Relaxed surfaces of Sr3Nb2O7 (I4/mmm)

Miller indices refer to the conventional cell with roughly a = 4.1 Å, c = 20.9 Å. A slab's termination, or an adsorbate's site, needn't be the most stable one. Unless it was free, the lattice is the bulk crystal's, which may come from another functional.

A (001) slab (2 Nb, 7 O and 3 Sr atoms), relaxed in RPBE:
12
Lattice="4.0802 0 0 0 4.0802 0 0 0 23.7018" pbc="T T F"
O 0 0 7.747
Sr 2.04 2.04 7.965
Nb 0 0 9.768
O 2.04 0 9.794
O 0 2.04 9.794
O 0 0 11.851
Sr 2.04 2.04 11.851
Nb 0 0 13.934
O 2.04 0 13.908
O 0 2.04 13.908
Sr 2.04 2.04 15.737
O 0 0 15.955

A (001) slab with H added as an adsorbate (1 H, 4 Nb, 14 O and 6 Sr atoms), relaxed in RPBE with the first 14 atoms held:
25
Lattice="4.0802 4.0802 0 -4.0802 4.0802 0 0 0 23.7018" pbc="T T F"
O 0 0 6.497
O 0 4.08 6.497
Sr -2.04 2.04 6.715
Sr 2.04 2.04 6.715
Nb 0 0 8.518
O 0 2.04 8.544
O -2.04 4.08 8.544
Nb 0 4.08 8.518
O 2.04 4.08 8.544
O 0 6.12 8.544
O 0 0 10.601
Sr -2.04 2.04 10.601
Sr 2.04 2.04 10.601
O 0 4.08 10.601
O -0.183 6.12 12.364
O -2.027 3.882 12.649
O 2.053 4.278 12.649
Nb 0.01 4.131 12.709
Nb 0.01 8.109 12.709
O 0.2 2.04 12.814
O -0.013 4.478 14.592
O -0.013 7.763 14.592
Sr -1.927 2.04 14.739
Sr 2.033 2.04 14.777
H 0.035 2.04 16.194

A (001) slab with H added as an adsorbate (1 H, 4 Nb, 14 O and 6 Sr atoms), relaxed in RPBE with the first 14 atoms held:
25
Lattice="4.0802 4.0802 0 -4.0802 4.0802 0 0 0 23.7018" pbc="T T F"
O 0 0 6.497
O 0 4.08 6.497
Sr -2.04 2.04 6.715
Sr 2.04 2.04 6.715
Nb 0 0 8.518
O 0 2.04 8.544
O -2.04 4.08 8.544
Nb 0 4.08 8.518
O 2.04 4.08 8.544
O 0 6.12 8.544
O 0 0 10.601
Sr -2.04 2.04 10.601
Sr 2.04 2.04 10.601
O 0 4.08 10.601
O -0.022 2.04 12.609
O -2.04 4.059 12.609
O 2.04 4.102 12.609
O 0.022 6.12 12.609
Nb 0 0 12.7
Nb 0 4.08 12.7
O 0 0 14.621
O 0 4.08 14.621
Sr -2.04 2.04 14.675
Sr 2.04 2.04 14.86
H 2.04 2.04 17.018

A (001) slab with OH added as an adsorbate (1 H, 4 Nb, 15 O and 6 Sr atoms), relaxed in RPBE with the first 14 atoms held:
26
Lattice="4.0802 4.0802 0 -4.0802 4.0802 0 0 0 23.7018" pbc="T T F"
O 0 0 6.497
O 0 4.08 6.497
Sr -2.04 2.04 6.715
Sr 2.04 2.04 6.715
Nb 0 0 8.518
O 0 2.04 8.544
O -2.04 4.08 8.544
Nb 0 4.08 8.518
O 2.04 4.08 8.544
O 0 6.12 8.544
O 0 0 10.601
Sr -2.04 2.04 10.601
Sr 2.04 2.04 10.601
O 0 4.08 10.601
O -0.204 6.122 12.373
O -2.026 3.863 12.628
Nb 0.008 4.139 12.706
O 2.056 4.297 12.66
Nb 0.012 8.108 12.709
O 0.214 2.04 12.813
O -0.045 4.454 14.587
O 0.009 7.766 14.594
Sr -1.877 2.084 14.74
Sr 1.997 2.068 14.774
O 0.048 2.085 16.315
H 0.039 1.392 16.992

A (001) slab with OH added as an adsorbate (1 H, 4 Nb, 15 O and 6 Sr atoms), relaxed in RPBE with the first 14 atoms held:
26
Lattice="4.0802 4.0802 0 -4.0802 4.0802 0 0 0 23.7018" pbc="T T F"
O 0 0 6.497
O 0 4.08 6.497
Sr -2.04 2.04 6.715
Sr 2.04 2.04 6.715
Nb 0 0 8.518
O 0 2.04 8.544
O -2.04 4.08 8.544
Nb 0 4.08 8.518
O 2.04 4.08 8.544
O 0 6.12 8.544
O 0 0 10.601
Sr -2.04 2.04 10.601
Sr 2.04 2.04 10.601
O 0 4.08 10.601
O 2.039 4.104 12.487
O 0.023 6.12 12.487
O -0.016 2.043 12.728
O -2.038 4.064 12.728
Nb 0.019 4.099 12.697
Nb 4.062 4.062 12.699
O 3.881 3.881 14.59
O 0.204 4.285 14.611
Sr 2.004 6.085 14.646
Sr 2.058 2.058 14.895
O 1.418 1.418 16.891
H 1.339 1.339 17.848

A (001) slab (4 Nb, 14 O and 6 Sr atoms), relaxed in RPBE with the first 14 atoms held:
24
Lattice="4.0802 4.0802 0 -4.0802 4.0802 0 0 0 23.7018" pbc="T T F"
O 0 0 6.497
O 0 4.08 6.497
Sr -2.04 2.04 6.715
Sr 2.04 2.04 6.715
Nb 0 0 8.518
O 0 2.04 8.544
O -2.04 4.08 8.544
Nb 0 4.08 8.518
O 2.04 4.08 8.544
O 0 6.12 8.544
O 0 0 10.601
Sr -2.04 2.04 10.601
Sr 2.04 2.04 10.601
O 0 4.08 10.601
O -0.238 6.12 12.563
O 0.245 2.04 12.745
O -2.036 3.839 12.659
Nb -4.077 4.082 12.679
Nb 0.004 4.08 12.68
O 2.044 4.322 12.662
Sr -1.884 6.124 14.547
Sr 1.909 6.124 14.547
O -0.013 4.29 14.7
O -0.011 7.949 14.7

A (001) slab with C added as an adsorbate (1 C, 4 Nb, 14 O and 6 Sr atoms), relaxed in RPBE with the first 14 atoms held:
25
Lattice="4.0802 4.0802 0 -4.0802 4.0802 0 0 0 23.7018" pbc="T T F"
O 0 0 6.497
O 0 4.08 6.497
Sr -2.04 2.04 6.715
Sr 2.04 2.04 6.715
Nb 0 0 8.518
O 0 2.04 8.544
O -2.04 4.08 8.544
Nb 0 4.08 8.518
O 2.04 4.08 8.544
O 0 6.12 8.544
O 0 0 10.601
Sr -2.04 2.04 10.601
Sr 2.04 2.04 10.601
O 0 4.08 10.601
O 2.018 4.414 12.624
O -0.339 6.095 12.556
Nb -0.001 8.136 12.645
O 0.334 2.072 12.732
O -2.005 3.744 12.685
Nb 0.011 4.08 12.733
O -0.008 8.119 14.597
O 0.041 4.333 14.691
Sr -1.946 5.963 14.859
Sr 2.025 5.961 14.86
C 0.032 0.049 15.927

A (001) slab with C added as an adsorbate (1 C, 4 Nb, 14 O and 6 Sr atoms), relaxed in RPBE with the first 14 atoms held:
25
Lattice="4.0802 4.0802 0 -4.0802 4.0802 0 0 0 23.7018" pbc="T T F"
O 0 0 6.497
O 0 4.08 6.497
Sr -2.04 2.04 6.715
Sr 2.04 2.04 6.715
Nb 0 0 8.518
O 0 2.04 8.544
O -2.04 4.08 8.544
Nb 0 4.08 8.518
O 2.04 4.08 8.544
O 0 6.12 8.544
O 0 0 10.601
Sr -2.04 2.04 10.601
Sr 2.04 2.04 10.601
O 0 4.08 10.601
O 0 6.1 12.499
O -2.015 4.087 12.638
O 2.015 4.087 12.638
Nb 0 8.136 12.636
O 0 2.07 12.744
Nb 0 4.087 12.728
O 0 8.092 14.589
O 0 4.37 14.696
Sr -1.994 5.919 14.901
Sr 1.994 5.919 14.901
C 0 0.017 15.926

A (001) slab with N added as an adsorbate (1 N, 4 Nb, 14 O and 6 Sr atoms), relaxed in RPBE with the first 14 atoms held:
25
Lattice="4.0802 4.0802 0 -4.0802 4.0802 0 0 0 23.7018" pbc="T T F"
O 0 0 6.497
O 0 4.08 6.497
Sr -2.04 2.04 6.715
Sr 2.04 2.04 6.715
Nb 0 0 8.518
O 0 2.04 8.544
O -2.04 4.08 8.544
Nb 0 4.08 8.518
O 2.04 4.08 8.544
O 0 6.12 8.544
O 0 0 10.601
Sr -2.04 2.04 10.601
Sr 2.04 2.04 10.601
O 0 4.08 10.601
O -2.027 3.818 12.55
O 0.279 2.057 12.568
Nb -4.03 4.094 12.638
O -0.249 6.113 12.633
Nb -0.011 4.09 12.706
O 2.038 4.342 12.703
O -0.005 0.036 14.598
O -0.128 3.963 14.647
Sr -1.928 2.029 14.791
Sr 2.073 2.314 14.776
N 3.331 4.169 15.864

A (001) slab with N added as an adsorbate (1 N, 4 Nb, 14 O and 6 Sr atoms), relaxed in RPBE with the first 14 atoms held:
25
Lattice="4.0802 4.0802 0 -4.0802 4.0802 0 0 0 23.7018" pbc="T T F"
O 0 0 6.497
O 0 4.08 6.497
Sr -2.04 2.04 6.715
Sr 2.04 2.04 6.715
Nb 0 0 8.518
O 0 2.04 8.544
O -2.04 4.08 8.544
Nb 0 4.08 8.518
O 2.04 4.08 8.544
O 0 6.12 8.544
O 0 0 10.601
Sr -2.04 2.04 10.601
Sr 2.04 2.04 10.601
O 0 4.08 10.601
O 0 2.045 12.64
O -2.036 4.081 12.64
O 2.024 4.054 12.565
Nb 4.056 4.056 12.637
O -0.026 6.104 12.565
Nb 0.01 4.09 12.692
O 0.005 0.005 14.581
Sr 2.046 2.046 14.658
O 0.002 4.083 14.671
Sr -1.733 2.347 15.093
N 0.475 0.475 15.887

A (001) slab with N added as an adsorbate (1 N, 4 Nb, 14 O and 6 Sr atoms), relaxed in RPBE with the first 14 atoms held:
25
Lattice="4.0802 4.0802 0 -4.0802 4.0802 0 0 0 23.7018" pbc="T T F"
O 0 0 6.497
O 0 4.08 6.497
Sr -2.04 2.04 6.715
Sr 2.04 2.04 6.715
Nb 0 0 8.518
O 0 2.04 8.544
O -2.04 4.08 8.544
Nb 0 4.08 8.518
O 2.04 4.08 8.544
O 0 6.12 8.544
O 0 0 10.601
Sr -2.04 2.04 10.601
Sr 2.04 2.04 10.601
O 0 4.08 10.601
Nb 0 0 12.622
O 0 2.055 12.606
O -2.025 4.08 12.606
O 2.025 4.08 12.606
O 0 6.106 12.606
Nb 0 4.08 12.704
O 0 0 14.533
O 0 4.08 14.695
Sr -2.04 2.04 14.877
Sr 2.04 2.04 14.877
N 0 0 15.967

A (001) slab with O added as an adsorbate (4 Nb, 15 O and 6 Sr atoms), relaxed in RPBE with the first 14 atoms held:
25
Lattice="4.0802 4.0802 0 -4.0802 4.0802 0 0 0 23.7018" pbc="T T F"
O 0 0 6.497
O 0 4.08 6.497
Sr -2.04 2.04 6.715
Sr 2.04 2.04 6.715
Nb 0 0 8.518
O 0 2.04 8.544
O -2.04 4.08 8.544
Nb 0 4.08 8.518
O 2.04 4.08 8.544
O 0 6.12 8.544
O 0 0 10.601
Sr -2.04 2.04 10.601
Sr 2.04 2.04 10.601
O 0 4.08 10.601
O 0.104 2.033 12.519
O 2.04 4.086 12.464
O -0.104 6.113 12.519
O -2.04 3.988 12.583
Nb 0.027 4.005 12.756
Nb -0.027 8.085 12.756
O -0.096 0.108 14.605
O 0.096 4.188 14.605
Sr -2.04 5.62 14.913
Sr 2.04 4.766 16.242
O 2.04 2.713 16.787

A (001) slab with CO added as an adsorbate (1 C, 4 Nb, 15 O and 6 Sr atoms), relaxed in RPBE with the first 14 atoms held:
26
Lattice="4.0802 4.0802 0 -4.0802 4.0802 0 0 0 23.7018" pbc="T T F"
O 0 0 6.497
O 0 4.08 6.497
Sr -2.04 2.04 6.715
Sr 2.04 2.04 6.715
Nb 0 0 8.518
O 0 2.04 8.544
O -2.04 4.08 8.544
Nb 0 4.08 8.518
O 2.04 4.08 8.544
O 0 6.12 8.544
O 0 0 10.601
Sr -2.04 2.04 10.601
Sr 2.04 2.04 10.601
O 0 4.08 10.601
O -2.04 3.82 12.53
O 0.255 2.047 12.649
Nb 0.004 0.007 12.681
Nb -0.004 4.087 12.681
O 2.04 4.346 12.746
O -0.254 6.127 12.651
Sr -2.04 2.208 14.558
Sr -2.04 6.026 14.631
O -3.84 4.06 14.665
O -0.24 4.057 14.665
C 2.065 2.644 17.414
O 2.08 2.921 18.538

A (001) slab with CO added as an adsorbate (1 C, 4 Nb, 15 O and 6 Sr atoms), relaxed in RPBE with the first 14 atoms held:
26
Lattice="4.0802 4.0802 0 -4.0802 4.0802 0 0 0 23.7018" pbc="T T F"
O 0 0 6.497
O 0 4.08 6.497
Sr -2.04 2.04 6.715
Sr 2.04 2.04 6.715
Nb 0 0 8.518
O 0 2.04 8.544
O -2.04 4.08 8.544
Nb 0 4.08 8.518
O 2.04 4.08 8.544
O 0 6.12 8.544
O 0 0 10.601
Sr -2.04 2.04 10.601
Sr 2.04 2.04 10.601
O 0 4.08 10.601
O 2.04 3.839 12.499
O 0.233 6.126 12.65
O -0.233 2.046 12.65
Nb 0.013 4.085 12.684
Nb 4.067 4.085 12.684
O -2.04 4.316 12.771
Sr 2.039 2.191 14.6
Sr 2.039 6.036 14.617
O 0.284 4.067 14.654
O 3.796 4.066 14.654
C -2.043 3.784 16.796
O -2.045 4.839 17.307

A (001) slab with CO added as an adsorbate (1 C, 4 Nb, 15 O and 6 Sr atoms), relaxed in RPBE with the first 14 atoms held:
26
Lattice="4.0802 4.0802 0 -4.0802 4.0802 0 0 0 23.7018" pbc="T T F"
O 0 0 6.497
O 0 4.08 6.497
Sr -2.04 2.04 6.715
Sr 2.04 2.04 6.715
Nb 0 0 8.518
O 0 2.04 8.544
O -2.04 4.08 8.544
Nb 0 4.08 8.518
O 2.04 4.08 8.544
O 0 6.12 8.544
O 0 0 10.601
Sr -2.04 2.04 10.601
Sr 2.04 2.04 10.601
O 0 4.08 10.601
O 2.038 3.854 12.526
Nb 4.052 4.064 12.579
O 0.201 6.122 12.561
O -0.229 2.038 12.742
Nb 0.007 4.107 12.723
O -2.06 4.293 12.784
Sr 1.918 2.181 14.608
O 0.273 4.171 14.662
Sr -2.072 2.133 14.805
O -0.232 7.684 14.839
C 0.098 0.518 15.747
O -2.872 4.37 16.326
